Relaxed surfaces of InBi3Ta4O16 (P2)

Miller indices refer to the conventional cell with roughly a = 11.6 Å, b = 4.9 Å, c = 5.5 Å, beta = 90.3°. A slab's termination, or an adsorbate's site, needn't be the most stable one. Unless it was free, the lattice is the bulk crystal's, which may come from another functional.

A (100) slab (3 Bi, 1 In, 16 O and 4 Ta atoms), relaxed in r2SCAN+rVV10 with the first 8 atoms held:
24
Lattice="4.9694 0 0 0 5.6083 0 0 0 26.3274" pbc="T T F"
O 4.791 0.947 11.249
O 2.139 5.257 11.985
O 2.973 2.498 12.094
In 3.575 0.659 13.164
Bi 1.378 3.463 13.164
O 2.973 4.429 14.233
O 2.139 1.669 14.342
O 4.791 0.371 15.078
Bi 3.491 0.284 8.072
O 4.42 2.124 8.625
O 0.382 5.186 8.6
O 2.763 4.233 9.569
O 2.355 1.223 9.722
Ta 3.714 2.755 10.261
Ta 1.106 5.471 10.384
O 0.28 3.716 10.879
O 0.178 3.072 15.385
Ta 3.859 4.299 15.944
Ta 1.227 1.382 16.048
O 2.631 2.938 16.618
O 2.267 5.52 16.685
O 4.705 4.728 17.623
O 0.632 1.965 17.782
Bi 1.501 3.839 18.247

A (100) slab (6 Bi, 2 In, 32 O and 8 Ta atoms), relaxed in r2SCAN+rVV10 with the first 16 atoms held:
48
Lattice="5.6083 0 0 0 9.9389 0 0 0 26.3274" pbc="T T F"
O 0.947 0.179 11.249
O 0.947 5.148 11.249
O 5.257 2.831 11.985
O 5.257 7.8 11.985
O 2.498 1.996 12.094
O 2.498 6.966 12.094
In 0.659 1.395 13.164
Bi 3.463 3.592 13.164
In 0.659 6.364 13.164
Bi 3.463 8.561 13.164
O 4.429 1.996 14.233
O 4.429 6.966 14.233
O 1.669 2.831 14.342
O 1.669 7.8 14.342
O 0.371 0.179 15.078
O 0.371 5.148 15.078
Bi 0.407 6.351 7.947
Bi 3.159 8.564 8.035
O 5.032 9.287 8.482
O 2.186 5.483 8.554
O 5.106 4.736 8.687
O 2.154 0.212 8.789
O 4.102 2.328 9.627
O 1.089 7.511 9.621
O 1.323 2.675 9.695
O 3.852 7.357 9.669
Ta 5.432 3.634 10.245
Ta 2.651 1.355 10.258
Ta 2.575 5.998 10.391
Ta 5.424 8.876 10.399
O 3.81 9.802 10.916
O 3.778 4.721 10.95
O 3.116 4.832 15.412
O 3.148 9.691 15.377
Ta 4.351 1.029 15.937
Ta 1.502 3.907 15.928
Ta 4.276 6.325 16.069
Ta 1.494 8.603 16.082
O 5.603 7.644 16.632
O 3.074 2.388 16.659
O 0.229 2.541 16.706
O 2.824 7.297 16.7
O 4.772 5.181 17.538
O 1.82 9.706 17.64
O 4.74 0.514 17.774
O 1.894 4.317 17.845
Bi 3.767 3.594 18.293
Bi 0.911 1.382 18.381

A (100) slab (6 Bi, 2 In, 32 O and 8 Ta atoms), relaxed in r2SCAN+rVV10 with the first 26 atoms held:
48
Lattice="4.9694 0 0 0 5.6083 0 0 0 37.7548" pbc="T T F"
In 3.575 0.659 13.164
Bi 1.378 3.463 13.164
O 2.973 4.429 14.233
O 2.139 1.669 14.342
O 4.791 0.371 15.078
O 0.2 3.142 15.43
Ta 1.195 1.393 15.98
Ta 3.696 4.194 16.012
O 2.32 0.02 16.665
O 2.63 2.832 16.712
O 4.57 4.751 17.701
O 0.426 1.88 17.758
Bi 3.82 0.988 18.877
Bi 1.129 3.793 18.877
O 0.426 0.096 19.997
O 4.57 2.835 20.054
O 2.63 4.754 21.043
O 2.32 1.957 21.089
Ta 3.696 3.391 21.743
Ta 1.195 0.584 21.775
O 0.2 4.443 22.324
O 4.791 1.606 22.676
O 2.139 0.308 23.413
O 2.973 3.157 23.522
In 3.575 1.318 24.591
Bi 1.378 4.122 24.591
Bi 3.456 0.286 8.063
O 4.386 2.13 8.596
O 0.338 5.195 8.625
O 2.725 4.241 9.567
O 2.332 1.217 9.711
Ta 3.694 2.771 10.236
Ta 1.08 5.481 10.399
O 0.255 3.723 10.882
O 4.755 0.944 11.278
O 2.921 2.498 12.019
O 2.107 5.258 12.014
O 3.011 5.095 25.604
O 2.167 2.322 25.835
O 4.802 1.001 26.52
O 0.151 3.697 26.81
Ta 3.851 4.949 27.359
Ta 1.217 2.029 27.499
O 2.277 0.562 28.114
O 2.61 3.606 28.054
O 4.715 5.376 29.027
O 0.635 2.615 29.239
Bi 1.501 4.496 29.686
